Relaxed structures from a DFT study of SiH2Cl2 adsorbed on bare InP(110)

They can include metastable forms and reference structures, such as a clean host or a free molecule. Learned potentials proposed many of the starting structures, and made any amorphous part.

A slab (Cl2H2In30P30Si), relaxed in r2SCAN+rVV10 with the first 24 atoms held:
65
Lattice="12.4857 0 0 0 11.7716 0 0 0 30" pbc="T T F"
P 2.082 1.655 5
P 6.243 1.657 5.001
P 10.404 1.655 5
P 2.081 7.543 5.002
P 6.243 7.545 5.001
P 10.405 7.543 5.002
In 0 0.414 5.651
In 4.163 0.413 5.651
In 8.323 0.413 5.651
In 0 6.3 5.651
In 4.162 6.301 5.651
In 8.323 6.301 5.651
In 2.083 2.927 7.23
In 6.243 2.928 7.231
In 10.403 2.927 7.23
In 2.08 8.813 7.234
In 6.243 8.815 7.232
In 10.406 8.813 7.234
P 0 4.403 7.308
P 4.162 4.407 7.311
P 8.323 4.407 7.311
P 0 10.293 7.313
P 4.161 10.292 7.313
P 8.325 10.292 7.313
In 4.162 0.007 9.393
In 8.321 0.008 9.395
In 12.483 0.01 9.392
P 2.082 1.504 9.388
P 6.24 1.507 9.39
P 10.402 1.506 9.383
In 0.006 5.898 9.381
In 4.164 5.895 9.393
In 8.319 5.899 9.387
P 2.084 7.398 9.394
P 6.242 7.4 9.394
P 10.406 7.391 9.389
P 0.005 4.394 11.446
In 2.088 2.921 11.546
In 10.4 2.927 11.533
P 4.167 4.401 11.47
P 8.315 4.399 11.456
In 2.075 8.822 11.549
In 10.399 8.818 11.537
P 4.162 10.293 11.478
P 8.327 10.304 11.475
P 12.48 10.302 11.479
In 6.244 2.908 11.559
In 6.249 8.822 11.552
In -0.001 0.435 13.139
In 4.172 0.415 13.143
In 0.016 6.274 13.107
In 4.153 6.298 13.125
In 8.29 6.28 13.12
In 8.346 0.375 13.209
P 10.4 7.488 13.741
P 2.09 1.661 13.786
P 6.253 1.65 13.793
P 10.413 1.697 13.766
P 2.07 7.54 13.78
P 6.231 7.542 13.784
H 11.413 10.234 14.705
Cl 8.607 10.266 15.493
Si 10.626 10.078 15.944
H 10.811 8.809 16.657
Cl 11.132 11.616 17.188

A slab (Cl2H2In30P30Si), relaxed in r2SCAN+rVV10 with the first 24 atoms held:
65
Lattice="12.4857 0 0 0 11.7716 0 0 0 30" pbc="T T F"
P 2.082 1.655 5
P 6.243 1.657 5.001
P 10.404 1.655 5
P 2.081 7.543 5.002
P 6.243 7.545 5.001
P 10.405 7.543 5.002
In 0 0.414 5.651
In 4.163 0.413 5.651
In 8.323 0.413 5.651
In 0 6.3 5.651
In 4.162 6.301 5.651
In 8.323 6.301 5.651
In 2.083 2.927 7.23
In 6.243 2.928 7.231
In 10.403 2.927 7.23
In 2.08 8.813 7.234
In 6.243 8.815 7.232
In 10.406 8.813 7.234
P 0 4.403 7.308
P 4.162 4.407 7.311
P 8.323 4.407 7.311
P 0 10.293 7.313
P 4.161 10.292 7.313
P 8.325 10.292 7.313
P 2.089 1.464 9.346
P 6.251 1.5 9.384
P 10.398 1.495 9.391
In 4.165 5.916 9.385
In 8.321 5.888 9.396
In 12.476 5.919 9.373
P 2.077 7.411 9.406
P 6.251 7.399 9.39
P 10.392 7.403 9.393
In 4.19 11.762 9.411
In 8.322 11.759 9.409
In 12.471 11.769 9.395
In 2.091 3.012 11.357
P 12.466 4.409 11.422
In 10.389 2.933 11.529
P 4.183 4.429 11.469
P 8.3 4.386 11.463
P 0.009 10.268 11.477
P 4.175 10.31 11.484
P 8.327 10.283 11.503
In 6.219 2.883 11.554
In 2.124 8.8 11.602
In 6.232 8.799 11.563
In 10.406 8.777 11.583
In 12.279 0.348 13.138
In 8.331 6.273 13.134
In 8.273 0.412 13.161
In 0.041 6.208 13.192
In 4.171 6.307 13.172
P 2.088 1.448 13.415
In 4.36 0.065 13.51
P 6.243 1.705 13.811
P 10.335 1.702 13.811
P 2.081 7.524 13.813
P 6.268 7.531 13.796
P 10.43 7.48 13.791
H 3.225 3.914 14.81
Si 2.158 2.913 15.076
Cl 0.393 4.026 15.273
Cl 3.967 10.533 15.463
H 2.354 2.279 16.395
